Relaxed structures from a DFT study of Mo at the (21-31) twin boundary in hcp Ru

They can include metastable forms and reference structures, such as a clean host or a free molecule. Learned potentials proposed many of the starting structures, and made any amorphous part.

A periodic cell (MoRu167), relaxed in r2SCAN with the first 24 atoms held:
168
Lattice="8.6692 6.1701 0 -6.474 6.1701 0 0 0 24.8674" pbc="T T T"
Ru -2.416 6.273 0.571
Ru 2.632 6.273 0.571
Ru 7.68 6.273 0.571
Ru -1.919 2.56 0.914
Ru 3.129 2.56 0.914
Ru 1.702 8.73 0.914
Ru -0.534 4.715 1.592
Ru 4.514 4.715 1.592
Ru 3.087 10.885 1.592
Ru 0.551 2.303 1.689
Ru -0.875 8.473 1.689
Ru 4.173 8.473 1.689
Ru -2.361 2.955 23.524
Ru 2.687 2.955 23.524
Ru -3.431 5.287 23.465
Ru 1.617 5.287 23.465
Ru 6.665 5.287 23.465
Ru 1.261 9.125 23.524
Ru 0.234 3.251 24.295
Ru -1.192 9.421 24.295
Ru 3.856 9.421 24.295
Ru -5.105 6.892 24.648
Ru -0.057 6.892 24.648
Ru 4.99 6.892 24.648
Ru -3.018 4.411 2.402
Ru 2.03 4.411 2.401
Ru 0.604 10.581 2.402
Ru -4.117 6.792 2.512
Ru 0.93 6.792 2.511
Ru 5.978 6.792 2.512
Ru -0.163 0.361 3.261
Ru -1.589 6.531 3.261
Ru 3.459 6.53 3.26
Ru -1.248 2.755 3.475
Ru 3.801 2.756 3.477
Ru 2.375 8.926 3.477
Ru 1.271 2.462 4.161
Ru -0.154 8.632 4.16
Ru 4.894 8.633 4.159
Ru -4.866 4.866 4.257
Ru 0.181 4.866 4.257
Ru 5.23 4.866 4.257
Ru -2.343 4.576 4.994
Ru 2.704 4.577 4.993
Ru 1.278 10.747 4.992
Ru -3.41 6.973 5.137
Ru 1.637 6.973 5.135
Ru 6.686 6.972 5.136
Ru 0.538 0.512 5.857
Ru -0.889 6.682 5.858
Ru 4.159 6.682 5.855
Ru -0.537 2.934 6.023
Ru -1.965 9.103 6.02
Ru 3.082 9.103 6.018
Ru 1.992 2.62 6.732
Ru 0.564 8.791 6.733
Ru 5.613 8.79 6.733
Ru -4.141 5.041 6.881
Ru 0.906 5.041 6.88
Ru 5.954 5.039 6.879
Ru -1.62 4.759 7.632
Ru 3.433 4.755 7.629
Ru 2.005 10.926 7.63
Ru -2.671 7.148 7.76
Ru 2.374 7.148 7.755
Ru 7.424 7.147 7.76
Ru -5.205 6.856 8.478
Ru -0.16 6.852 8.481
Ru 4.891 6.852 8.47
Ru 0.175 3.103 8.58
Ru -1.245 9.271 8.596
Ru 3.801 9.27 8.589
Ru -2.321 2.805 9.278
Ru 2.736 2.806 9.277
Ru 1.301 8.977 9.281
Ru -3.456 5.19 9.53
Ru 1.592 5.189 9.527
Ru 6.64 5.184 9.527
Ru -0.943 4.905 10.275
Ru 4.107 4.898 10.266
Ru 3.071 7.287 10.343
Ru 2.681 11.075 10.258
Ru -0.56 1.121 10.36
Ru -1.981 7.296 10.367
Ru 5.603 7.047 11.023
Ru -4.487 7.06 11.034
Ru 0.567 7.063 11.025
Ru 0.898 3.232 11.063
Ru -0.503 9.391 11.087
Ru 4.531 9.398 11.069
Ru -1.711 2.902 11.878
Ru 3.349 2.932 11.873
Ru 1.96 9.09 11.863
Ru -2.805 5.455 12.218
Ru 2.258 5.474 12.205
Ru 7.301 5.451 12.21
Ru -0.431 6.043 13.018
Ru -5.478 6.055 13.01
Ru 4.626 6.057 13.019
Ru -0.906 9.767 13.346
Ru 4.14 9.764 13.346
Mo 0.575 3.592 13.351
Ru -0.902 1.428 14.021
Ru -2.313 7.63 14.037
Ru 2.743 7.624 14.028
Ru -1.947 3.877 14.116
Ru 3.115 3.886 14.135
Ru 1.665 10.039 14.124
Ru 0.177 7.93 14.839
Ru 5.224 7.925 14.844
Ru 1.612 1.743 14.853
Ru -3.766 5.541 14.943
Ru 6.327 5.54 14.959
Ru 1.285 5.557 14.966
Ru -1.249 5.811 15.694
Ru 3.8 5.819 15.711
Ru 2.369 11.982 15.698
Ru -0.163 3.423 15.918
Ru -1.585 9.588 15.928
Ru 3.454 9.588 15.917
Ru -2.687 3.709 16.594
Ru 2.361 3.709 16.59
Ru 0.934 9.882 16.601
Ru -3.018 7.474 16.705
Ru 2.024 7.484 16.703
Ru 7.071 7.477 16.695
Ru 0.925 1.596 17.437
Ru -0.499 7.767 17.436
Ru 4.55 7.77 17.436
Ru -4.48 5.37 17.575
Ru 0.564 5.37 17.578
Ru 5.613 5.371 17.584
Ru -1.959 5.659 18.299
Ru 3.087 5.663 18.299
Ru 1.663 11.831 18.296
Ru -0.884 3.24 18.464
Ru 4.164 3.241 18.461
Ru 2.739 9.41 18.459
Ru -3.416 3.553 19.172
Ru 1.632 3.552 19.173
Ru 0.206 9.722 19.174
Ru -3.757 7.305 19.322
Ru 1.29 7.306 19.324
Ru 6.338 7.306 19.322
Ru 0.189 1.419 20.072
Ru -1.237 7.589 20.071
Ru 3.811 7.589 20.071
Ru -5.231 5.198 20.199
Ru -0.183 5.198 20.2
Ru 4.863 5.197 20.2
Ru -2.7 5.493 20.915
Ru 2.348 5.492 20.917
Ru 7.396 5.491 20.916
Ru -1.612 3.075 21.034
Ru 3.435 3.075 21.036
Ru 2.009 9.245 21.036
Ru 0.885 3.371 21.72
Ru -0.542 9.541 21.721
Ru 4.506 9.542 21.719
Ru -4.455 7.161 21.97
Ru 0.593 7.161 21.971
Ru 5.641 7.161 21.97
Ru -0.498 1.277 22.7
Ru -1.924 7.447 22.7
Ru 3.124 7.447 22.7
Ru -0.887 5.06 22.799
Ru 4.161 5.06 22.8
Ru 2.735 11.23 22.799

A periodic cell (MoRu167), relaxed in r2SCAN with the first 24 atoms held:
168
Lattice="8.6692 6.1701 0 -6.474 6.1701 0 0 0 24.8674" pbc="T T T"
Ru -2.416 6.273 0.571
Ru 2.632 6.273 0.571
Ru 7.68 6.273 0.571
Ru -1.919 2.56 0.914
Ru 3.129 2.56 0.914
Ru 1.702 8.73 0.914
Ru -0.534 4.715 1.592
Ru 4.514 4.715 1.592
Ru 3.087 10.885 1.592
Ru 0.551 2.303 1.689
Ru -0.875 8.473 1.689
Ru 4.173 8.473 1.689
Ru -2.361 2.955 23.524
Ru 2.687 2.955 23.524
Ru -3.431 5.287 23.465
Ru 1.617 5.287 23.465
Ru 6.665 5.287 23.465
Ru 1.261 9.125 23.524
Ru 0.234 3.251 24.295
Ru -1.192 9.421 24.295
Ru 3.856 9.421 24.295
Ru -5.105 6.892 24.648
Ru -0.057 6.892 24.648
Ru 4.99 6.892 24.648
Ru -3.017 4.411 2.401
Ru 2.032 4.411 2.402
Ru 0.604 10.58 2.402
Ru -4.115 6.791 2.51
Ru 0.933 6.791 2.512
Ru 5.981 6.791 2.512
Ru -0.16 0.359 3.261
Ru -1.585 6.529 3.261
Ru 3.462 6.53 3.259
Ru -1.246 2.753 3.476
Ru 3.804 2.754 3.479
Ru 2.378 8.925 3.478
Ru 1.275 2.459 4.152
Ru -0.149 8.631 4.161
Ru 4.897 8.628 4.164
Ru -4.861 4.865 4.259
Ru 0.187 4.862 4.256
Ru 5.233 4.865 4.259
Ru -2.337 4.574 4.993
Ru 2.709 4.574 4.997
Ru 1.283 10.744 4.993
Ru -3.403 6.97 5.137
Ru 1.644 6.971 5.139
Ru 6.695 6.973 5.139
Ru 0.545 0.509 5.861
Ru -0.877 6.679 5.855
Ru 4.169 6.687 5.854
Ru -0.53 2.928 6.022
Ru -1.956 9.099 6.026
Ru 3.091 9.101 6.02
Ru 2 2.622 6.732
Ru 0.578 8.788 6.731
Ru 5.62 8.787 6.736
Ru -4.133 5.035 6.882
Ru 0.915 5.036 6.887
Ru 5.961 5.037 6.88
Ru -1.606 4.752 7.636
Ru 3.439 4.761 7.624
Ru 2.01 10.914 7.63
Ru -2.661 7.137 7.759
Ru 2.383 7.146 7.764
Ru 7.431 7.142 7.764
Ru -5.203 6.837 8.484
Ru 4.899 6.848 8.483
Ru -0.156 6.856 8.481
Ru 0.181 3.097 8.595
Ru -1.23 9.275 8.599
Ru 3.812 9.266 8.599
Ru -2.314 2.804 9.287
Mo 2.758 2.8 9.27
Ru 1.319 8.969 9.292
Ru -3.442 5.185 9.536
Ru 1.603 5.19 9.531
Ru 6.654 5.18 9.534
Ru -0.912 4.875 10.253
Ru 4.128 4.911 10.288
Ru 2.694 11.066 10.264
Ru -0.532 1.116 10.365
Ru -1.954 7.271 10.38
Ru 3.087 7.287 10.365
Ru -4.475 7.043 11.034
Ru 0.588 7.058 11.036
Ru 5.628 7.061 11.031
Ru 0.942 3.205 11.103
Ru -0.496 9.39 11.096
Ru 4.555 9.396 11.092
Ru -1.669 2.92 11.866
Ru 3.387 2.915 11.874
Ru 1.963 9.094 11.865
Ru -2.793 5.443 12.219
Ru 2.253 5.447 12.216
Ru 7.299 5.455 12.216
Ru -5.489 6.064 13.02
Ru -0.439 6.076 13.004
Ru 4.613 6.072 13.009
Ru 0.488 3.627 13.358
Ru -0.927 9.787 13.354
Ru 4.121 9.782 13.354
Ru -0.891 1.463 14.03
Ru -2.313 7.629 14.038
Ru 2.732 7.629 14.03
Ru -1.976 3.872 14.129
Ru 3.072 3.877 14.127
Ru 1.649 10.045 14.125
Ru 1.595 1.764 14.838
Ru 0.168 7.936 14.842
Ru 5.213 7.934 14.843
Ru -3.782 5.554 14.952
Ru 1.265 5.558 14.953
Ru 6.313 5.556 14.951
Ru -1.264 5.816 15.701
Ru 3.783 5.815 15.702
Ru 2.357 11.987 15.698
Ru -0.179 3.42 15.914
Ru -1.605 9.59 15.915
Ru 3.442 9.591 15.917
Ru -2.699 3.715 16.599
Ru 2.347 3.716 16.597
Ru 0.921 9.886 16.597
Ru -3.036 7.481 16.697
Ru 2.012 7.481 16.698
Ru 7.06 7.48 16.698
Ru 0.915 1.601 17.432
Ru -0.512 7.771 17.433
Ru 4.536 7.771 17.433
Ru -4.495 5.374 17.577
Ru 0.553 5.374 17.578
Ru 5.602 5.375 17.577
Ru -1.97 5.664 18.295
Ru 3.078 5.664 18.296
Ru 1.652 11.835 18.296
Ru -0.891 3.244 18.462
Ru 4.155 3.244 18.46
Ru 2.729 9.415 18.461
Ru -3.423 3.556 19.172
Ru 1.624 3.555 19.172
Ru 0.198 9.726 19.172
Ru -3.766 7.308 19.32
Ru 1.282 7.308 19.32
Ru 6.33 7.308 19.32
Ru 0.182 1.421 20.071
Ru -1.244 7.592 20.07
Ru 3.804 7.592 20.07
Ru -5.238 5.199 20.198
Ru -0.19 5.2 20.198
Ru 4.858 5.199 20.198
Ru -2.705 5.493 20.915
Ru 2.343 5.493 20.915
Ru 7.39 5.494 20.915
Ru -1.617 3.077 21.035
Ru 3.43 3.076 21.035
Ru 2.004 9.246 21.035
Ru 0.881 3.373 21.719
Ru -0.546 9.542 21.719
Ru 4.502 9.542 21.719
Ru -4.458 7.162 21.971
Ru 0.59 7.162 21.97
Ru 5.638 7.162 21.971
Ru -0.5 1.278 22.699
Ru -1.926 7.447 22.699
Ru 3.122 7.447 22.699
Ru -0.889 5.061 22.798
Ru 4.16 5.061 22.798
Ru 2.733 11.231 22.798

A slab (MoRu167, net moment 8.7 μB), relaxed in r2SCAN with the first 24 atoms held:
168
Lattice="8.6692 6.1701 0 -6.474 6.1701 0 0 0 36.56" pbc="T T F"
Ru -3.426 5.297 16.71
Ru 1.621 5.297 16.71
Ru 6.669 5.297 16.71
Ru -2.357 2.965 16.772
Ru 2.691 2.965 16.772
Ru 1.265 9.135 16.772
Ru 0.242 3.263 17.549
Ru -1.184 9.433 17.549
Ru 3.864 9.433 17.549
Ru -5.107 6.9 17.895
Ru -0.059 6.9 17.895
Ru 4.989 6.9 17.895
Ru -2.416 6.271 18.692
Ru 2.632 6.271 18.692
Ru 7.679 6.271 18.692
Ru -1.924 2.556 19.03
Ru 3.123 2.556 19.03
Ru 1.697 8.726 19.03
Ru -0.541 4.71 19.712
Ru 4.506 4.71 19.712
Ru 3.08 10.88 19.712
Ru 0.541 2.297 19.809
Ru -0.885 8.467 19.809
Ru 4.162 8.467 19.809
Ru -5.607 5.982 6.497
Ru -0.56 5.982 6.497
Ru 4.488 5.982 6.497
Ru 0.575 3.577 6.624
Ru -0.851 9.747 6.624
Ru 4.197 9.747 6.624
Ru -1.929 3.942 7.256
Ru 3.118 3.941 7.256
Ru 1.692 10.111 7.256
Ru -0.891 1.531 7.421
Ru -2.318 7.702 7.421
Ru 2.73 7.701 7.421
Ru 1.646 1.753 8.11
Ru 0.22 7.923 8.11
Ru 5.267 7.923 8.11
Ru -3.785 5.566 8.199
Ru 1.262 5.565 8.199
Ru 6.31 5.566 8.199
Ru -1.263 5.819 8.944
Ru 3.785 5.819 8.944
Ru 2.359 11.989 8.944
Ru -0.165 3.411 9.082
Ru -1.591 9.582 9.082
Ru 3.457 9.582 9.082
Ru -2.7 3.725 9.815
Ru 2.347 3.725 9.815
Ru 0.921 9.895 9.815
Ru -3.04 7.487 9.979
Ru 2.007 7.487 9.979
Ru 7.055 7.487 9.979
Ru 0.909 1.616 10.703
Ru -0.517 7.786 10.703
Ru 4.53 7.786 10.703
Ru -4.491 5.386 10.828
Ru 0.556 5.386 10.828
Ru 5.604 5.386 10.828
Ru -1.967 5.671 11.559
Ru 3.081 5.671 11.559
Ru 1.655 11.841 11.559
Ru -0.89 3.261 11.707
Ru 4.158 3.261 11.707
Ru 2.732 9.431 11.707
Ru -3.419 3.569 12.402
Ru 1.628 3.569 12.402
Ru 0.202 9.739 12.402
Ru -3.765 7.316 12.572
Ru 1.283 7.316 12.572
Ru 6.331 7.316 12.572
Ru 0.184 1.429 13.315
Ru -1.242 7.6 13.315
Ru 3.806 7.6 13.315
Ru -5.232 5.206 13.444
Ru -0.184 5.206 13.444
Ru 4.863 5.206 13.444
Ru -2.7 5.505 14.168
Ru 2.348 5.505 14.168
Ru 7.395 5.505 14.168
Ru -1.617 3.084 14.281
Ru 3.431 3.084 14.281
Ru 2.004 9.254 14.281
Ru 0.881 3.383 14.972
Ru -0.545 9.553 14.972
Ru 4.503 9.553 14.972
Ru -4.456 7.173 15.224
Ru 0.592 7.173 15.223
Ru 5.639 7.173 15.224
Ru -0.496 1.285 15.956
Ru -0.884 5.07 16.049
Ru 4.163 5.07 16.049
Ru -1.922 7.455 15.956
Ru 3.125 7.455 15.956
Ru 2.737 11.24 16.049
Ru -3.025 4.408 20.517
Ru 2.024 4.408 20.518
Ru 0.596 10.577 20.517
Ru -4.125 6.786 20.625
Ru 0.923 6.786 20.627
Ru 5.971 6.785 20.627
Ru -0.17 0.356 21.377
Ru -1.595 6.525 21.377
Ru 3.452 6.526 21.375
Ru -1.255 2.748 21.591
Ru 3.795 2.749 21.594
Ru 2.368 8.92 21.592
Ru 1.265 2.452 22.276
Ru -0.16 8.625 22.278
Ru 4.887 8.623 22.28
Ru -4.868 4.863 22.372
Ru 0.179 4.86 22.369
Ru 5.225 4.863 22.371
Ru -2.345 4.566 23.112
Ru 2.702 4.566 23.114
Ru 1.275 10.735 23.11
Ru -3.409 6.968 23.262
Ru 1.636 6.969 23.262
Ru 6.687 6.97 23.262
Ru 0.539 0.504 23.984
Ru -0.88 6.671 23.979
Ru 4.162 6.68 23.98
Ru 3.084 9.097 24.149
Ru -0.54 2.923 24.153
Ru -1.966 9.094 24.158
Ru 1.989 2.628 24.849
Ru 0.568 8.794 24.855
Ru 5.61 8.794 24.86
Ru -4.138 5.031 24.993
Ru 0.909 5.03 24.994
Ru 5.955 5.03 24.989
Ru -1.612 4.744 25.734
Ru 3.43 4.749 25.725
Ru 2 10.903 25.725
Ru -2.686 7.147 25.865
Ru 2.362 7.147 25.865
Ru 7.409 7.145 25.863
Ru -5.211 6.836 26.592
Ru 4.888 6.845 26.585
Ru -0.174 6.856 26.584
Ru 0.175 3.083 26.743
Ru 3.799 9.257 26.744
Ru -1.237 9.262 26.75
Ru -2.343 2.776 27.483
Mo 2.708 2.771 27.499
Ru 1.295 8.941 27.486
Ru -3.431 5.184 27.623
Ru 1.62 5.186 27.619
Ru 6.665 5.181 27.615
Ru -0.896 4.914 28.353
Ru 4.145 4.927 28.381
Ru 3.099 7.288 28.45
Ru 2.713 11.095 28.354
Ru -0.52 1.119 28.454
Ru -1.933 7.275 28.474
Ru 0.578 7.062 29.15
Ru 5.617 7.069 29.148
Ru -4.491 7.039 29.161
Ru 0.95 3.293 29.325
Ru -0.473 9.473 29.304
Ru 4.567 9.473 29.304
Ru -1.619 2.933 29.939
Ru 2.028 9.113 29.943
Ru 3.466 2.946 29.959
Ru -2.703 5.338 30.07
Ru 2.32 5.349 30.068
Ru 7.373 5.347 30.063

A slab (MoRu167, net moment 8.9 μB), relaxed in r2SCAN with the first 24 atoms held:
168
Lattice="8.6692 6.1701 0 -6.474 6.1701 0 0 0 36.56" pbc="T T F"
Ru -3.426 5.297 16.71
Ru 1.621 5.297 16.71
Ru 6.669 5.297 16.71
Ru -2.357 2.965 16.772
Ru 2.691 2.965 16.772
Ru 1.265 9.135 16.772
Ru 0.242 3.263 17.549
Ru -1.184 9.433 17.549
Ru 3.864 9.433 17.549
Ru -5.107 6.9 17.895
Ru -0.059 6.9 17.895
Ru 4.989 6.9 17.895
Ru -2.416 6.271 18.692
Ru 2.632 6.271 18.692
Ru 7.679 6.271 18.692
Ru -1.924 2.556 19.03
Ru 3.123 2.556 19.03
Ru 1.697 8.726 19.03
Ru -0.541 4.71 19.712
Ru 4.506 4.71 19.712
Ru 3.08 10.88 19.712
Ru 0.541 2.297 19.809
Ru -0.885 8.467 19.809
Ru 4.162 8.467 19.809
Ru -5.607 5.982 6.497
Ru -0.56 5.981 6.497
Ru 4.489 5.982 6.497
Ru 0.575 3.576 6.624
Ru -0.851 9.747 6.624
Ru 4.197 9.746 6.624
Ru -1.929 3.941 7.256
Ru 3.119 3.941 7.256
Ru 1.692 10.111 7.256
Ru -0.891 1.531 7.421
Ru -2.318 7.701 7.421
Ru 2.73 7.701 7.421
Ru 1.646 1.753 8.11
Ru 0.22 7.923 8.11
Ru 5.268 7.923 8.11
Ru -3.785 5.566 8.199
Ru 1.263 5.565 8.199
Ru 6.31 5.565 8.199
Ru -1.263 5.819 8.944
Ru 3.785 5.819 8.944
Ru 2.359 11.989 8.944
Ru -0.165 3.411 9.082
Ru -1.591 9.581 9.082
Ru 3.457 9.581 9.082
Ru -2.7 3.725 9.815
Ru 2.347 3.725 9.815
Ru 0.921 9.895 9.815
Ru -3.04 7.487 9.979
Ru 2.008 7.487 9.979
Ru 7.056 7.487 9.979
Ru 0.909 1.616 10.703
Ru -0.517 7.786 10.703
Ru 4.53 7.786 10.703
Ru -4.491 5.386 10.828
Ru 0.556 5.386 10.828
Ru 5.604 5.386 10.828
Ru -1.967 5.671 11.559
Ru 3.081 5.671 11.559
Ru 1.655 11.841 11.559
Ru -0.89 3.261 11.707
Ru 4.158 3.261 11.707
Ru 2.732 9.431 11.707
Ru -3.419 3.569 12.402
Ru 1.629 3.568 12.402
Ru 0.202 9.739 12.402
Ru -3.765 7.316 12.572
Ru 1.283 7.316 12.572
Ru 6.331 7.316 12.572
Ru 0.184 1.429 13.315
Ru -1.242 7.6 13.315
Ru 3.806 7.6 13.315
Ru -5.232 5.206 13.444
Ru -0.184 5.206 13.444
Ru 4.863 5.206 13.444
Ru -2.7 5.505 14.168
Ru 2.348 5.505 14.168
Ru 7.395 5.505 14.168
Ru -1.617 3.084 14.281
Ru 3.431 3.084 14.281
Ru 2.004 9.254 14.281
Ru 0.881 3.383 14.972
Ru -0.545 9.553 14.972
Ru 4.503 9.553 14.972
Ru -4.456 7.173 15.224
Ru 0.592 7.173 15.224
Ru 5.639 7.173 15.224
Ru -0.496 1.285 15.956
Ru -0.884 5.07 16.049
Ru 4.163 5.07 16.049
Ru -1.922 7.455 15.956
Ru 3.125 7.455 15.956
Ru 2.737 11.24 16.049
Ru -3.024 4.407 20.519
Ru 2.024 4.407 20.517
Ru 0.597 10.577 20.517
Ru -4.125 6.787 20.626
Ru 0.923 6.786 20.626
Ru 5.971 6.785 20.627
Ru -0.169 0.355 21.378
Ru -1.596 6.526 21.376
Ru 3.452 6.524 21.379
Ru -1.253 2.749 21.591
Ru 3.795 2.749 21.593
Ru 2.369 8.919 21.592
Ru 1.266 2.454 22.279
Ru -0.159 8.622 22.279
Ru 4.89 8.625 22.276
Ru -4.869 4.861 22.372
Ru 0.18 4.864 22.369
Ru 5.227 4.86 22.371
Ru -2.344 4.565 23.111
Ru 2.704 4.565 23.113
Ru 1.277 10.737 23.109
Ru -3.411 6.969 23.262
Ru 1.637 6.968 23.263
Ru 6.684 6.967 23.258
Ru 0.538 0.503 23.982
Ru -0.887 6.675 23.984
Ru 4.161 6.673 23.983
Ru 3.086 9.1 24.149
Ru -0.539 2.924 24.154
Ru -1.963 9.087 24.153
Ru 1.988 2.626 24.861
Ru 0.564 8.796 24.863
Ru 5.612 8.792 24.86
Ru -4.137 5.03 24.992
Ru 0.901 5.022 24.982
Ru 5.968 5.034 24.994
Ru -1.609 4.739 25.733
Ru 3.435 4.745 25.731
Ru 2.007 10.908 25.731
Ru -2.686 7.14 25.858
Ru 7.408 7.139 25.862
Ru 2.368 7.159 25.867
Ru -5.205 6.845 26.584
Ru -0.158 6.846 26.584
Ru 4.885 6.842 26.583
Ru 0.177 3.079 26.741
Ru 3.802 9.257 26.747
Ru -1.256 9.263 26.755
Ru -2.33 2.775 27.481
Ru 2.712 2.764 27.484
Ru 1.289 8.938 27.484
Ru -3.433 5.183 27.613
Mo 1.618 5.183 27.642
Ru 6.671 5.178 27.61
Ru -0.52 1.111 28.447
Ru -0.921 4.919 28.36
Ru 4.154 4.924 28.372
Ru 2.72 11.096 28.357
Ru -1.932 7.28 28.453
Ru 3.109 7.299 28.457
Ru -4.479 7.052 29.144
Ru 5.62 7.061 29.143
Ru 0.563 7.065 29.166
Ru 0.961 3.285 29.327
Ru -0.466 9.468 29.304
Ru 4.568 9.477 29.312
Ru -1.589 2.939 29.94
Ru 3.447 2.935 29.935
Ru 2.032 9.117 29.951
Ru -2.747 5.334 30.076
Ru 2.339 5.34 30.082
Ru 7.37 5.349 30.063

A slab (MoRu167, net moment 8.9 μB), relaxed in r2SCAN with the first 24 atoms held:
168
Lattice="8.6692 6.1701 0 -6.474 6.1701 0 0 0 36.56" pbc="T T F"
Ru -3.426 5.297 16.71
Ru 1.621 5.297 16.71
Ru 6.669 5.297 16.71
Ru -2.357 2.965 16.772
Ru 2.691 2.965 16.772
Ru 1.265 9.135 16.772
Ru 0.242 3.263 17.549
Ru -1.184 9.433 17.549
Ru 3.864 9.433 17.549
Ru -5.107 6.9 17.895
Ru -0.059 6.9 17.895
Ru 4.989 6.9 17.895
Ru -2.416 6.271 18.692
Ru 2.632 6.271 18.692
Ru 7.679 6.271 18.692
Ru -1.924 2.556 19.03
Ru 3.123 2.556 19.03
Ru 1.697 8.726 19.03
Ru -0.541 4.71 19.712
Ru 4.506 4.71 19.712
Ru 3.08 10.88 19.712
Ru 0.541 2.297 19.809
Ru -0.885 8.467 19.809
Ru 4.162 8.467 19.809
Ru -5.607 5.982 6.497
Ru -0.56 5.982 6.497
Ru 4.488 5.982 6.497
Ru 0.575 3.576 6.624
Ru -0.851 9.746 6.624
Ru 4.197 9.746 6.624
Ru -1.929 3.941 7.256
Ru 3.118 3.941 7.256
Ru 1.692 10.111 7.256
Ru -0.891 1.531 7.421
Ru -2.317 7.701 7.42
Ru 2.73 7.701 7.42
Ru 1.646 1.752 8.11
Ru 0.22 7.923 8.11
Ru 5.267 7.923 8.11
Ru -3.785 5.565 8.199
Ru 1.263 5.565 8.199
Ru 6.31 5.565 8.199
Ru -1.263 5.819 8.944
Ru 3.785 5.819 8.944
Ru 2.359 11.989 8.944
Ru -0.165 3.411 9.081
Ru -1.591 9.581 9.081
Ru 3.457 9.581 9.081
Ru -2.7 3.725 9.815
Ru 2.347 3.725 9.815
Ru 0.921 9.895 9.815
Ru -3.04 7.486 9.979
Ru 2.008 7.486 9.979
Ru 7.055 7.486 9.979
Ru 0.909 1.616 10.702
Ru -0.517 7.786 10.702
Ru 4.53 7.786 10.702
Ru -4.491 5.386 10.828
Ru 0.556 5.386 10.828
Ru 5.604 5.386 10.828
Ru -1.967 5.671 11.559
Ru 3.081 5.671 11.559
Ru 1.655 11.841 11.559
Ru -0.89 3.261 11.707
Ru 4.158 3.261 11.707
Ru 2.732 9.431 11.707
Ru -3.419 3.568 12.402
Ru 1.629 3.568 12.402
Ru 0.202 9.738 12.402
Ru -3.765 7.316 12.572
Ru 1.283 7.316 12.572
Ru 6.33 7.316 12.572
Ru 0.184 1.429 13.315
Ru -1.242 7.599 13.315
Ru 3.806 7.599 13.315
Ru -5.232 5.205 13.444
Ru -0.185 5.205 13.444
Ru 4.863 5.205 13.444
Ru -2.7 5.505 14.168
Ru 2.348 5.504 14.168
Ru 7.395 5.505 14.168
Ru -1.617 3.084 14.281
Ru 3.431 3.084 14.281
Ru 2.004 9.254 14.281
Ru 0.882 3.382 14.972
Ru -0.545 9.553 14.972
Ru 4.503 9.552 14.972
Ru -4.456 7.173 15.224
Ru 0.592 7.173 15.223
Ru 5.639 7.173 15.223
Ru -0.496 1.285 15.956
Ru -0.884 5.069 16.049
Ru 4.163 5.07 16.049
Ru -1.922 7.455 15.957
Ru 3.125 7.455 15.956
Ru 2.737 11.24 16.049
Ru -3.024 4.407 20.523
Ru 2.023 4.407 20.519
Ru 0.598 10.577 20.519
Ru -4.125 6.786 20.628
Ru 0.923 6.786 20.626
Ru 5.97 6.785 20.627
Ru -0.169 0.356 21.377
Ru -1.595 6.526 21.375
Ru 3.452 6.526 21.377
Ru -1.253 2.748 21.591
Ru 3.795 2.75 21.593
Ru 2.368 8.918 21.594
Ru 1.267 2.455 22.277
Ru -0.16 8.626 22.277
Ru 4.887 8.624 22.277
Ru -4.872 4.862 22.369
Ru 0.178 4.862 22.371
Ru 5.226 4.864 22.371
Ru -2.347 4.564 23.106
Ru 2.703 4.566 23.113
Ru 1.275 10.735 23.114
Ru -3.409 6.966 23.258
Ru 1.636 6.968 23.261
Ru 6.684 6.968 23.262
Ru 0.539 0.505 23.982
Ru -0.887 6.673 23.985
Ru 4.159 6.673 23.981
Ru -0.539 2.927 24.152
Ru -1.966 9.096 24.154
Ru 3.085 9.098 24.153
Ru 1.994 2.621 24.855
Ru 0.565 8.795 24.861
Ru 5.612 8.794 24.864
Ru -4.136 5.03 24.992
Ru 0.908 5.029 24.996
Ru 5.96 5.033 24.99
Ru -1.61 4.747 25.73
Ru 3.437 4.744 25.728
Ru 2.009 10.913 25.73
Ru -2.681 7.145 25.864
Ru 2.363 7.143 25.863
Ru 7.411 7.146 25.865
Ru -5.207 6.848 26.582
Ru 4.885 6.839 26.582
Ru -0.167 6.85 26.576
Ru 0.184 3.075 26.739
Ru 3.797 9.253 26.747
Ru -1.25 9.259 26.752
Ru -2.338 2.772 27.488
Ru 2.697 2.778 27.476
Ru 1.286 8.949 27.481
Ru -3.436 5.175 27.612
Ru 1.63 5.185 27.616
Ru 6.66 5.181 27.612
Mo -0.921 4.913 28.434
Ru 4.14 4.922 28.373
Ru -1.953 7.293 28.445
Ru 2.71 11.105 28.361
Ru -0.524 1.124 28.455
Ru 3.096 7.285 28.451
Ru -4.466 7.036 29.131
Ru 5.601 7.05 29.138
Ru 0.575 7.084 29.148
Ru 0.943 3.279 29.313
Ru -0.483 9.477 29.308
Ru 4.573 9.472 29.303
Ru 3.456 2.938 29.94
Ru 2.033 9.125 29.94
Ru -1.611 2.92 29.965
Ru -2.736 5.341 30.091
Ru 2.273 5.339 30.066
Ru 7.373 5.349 30.064
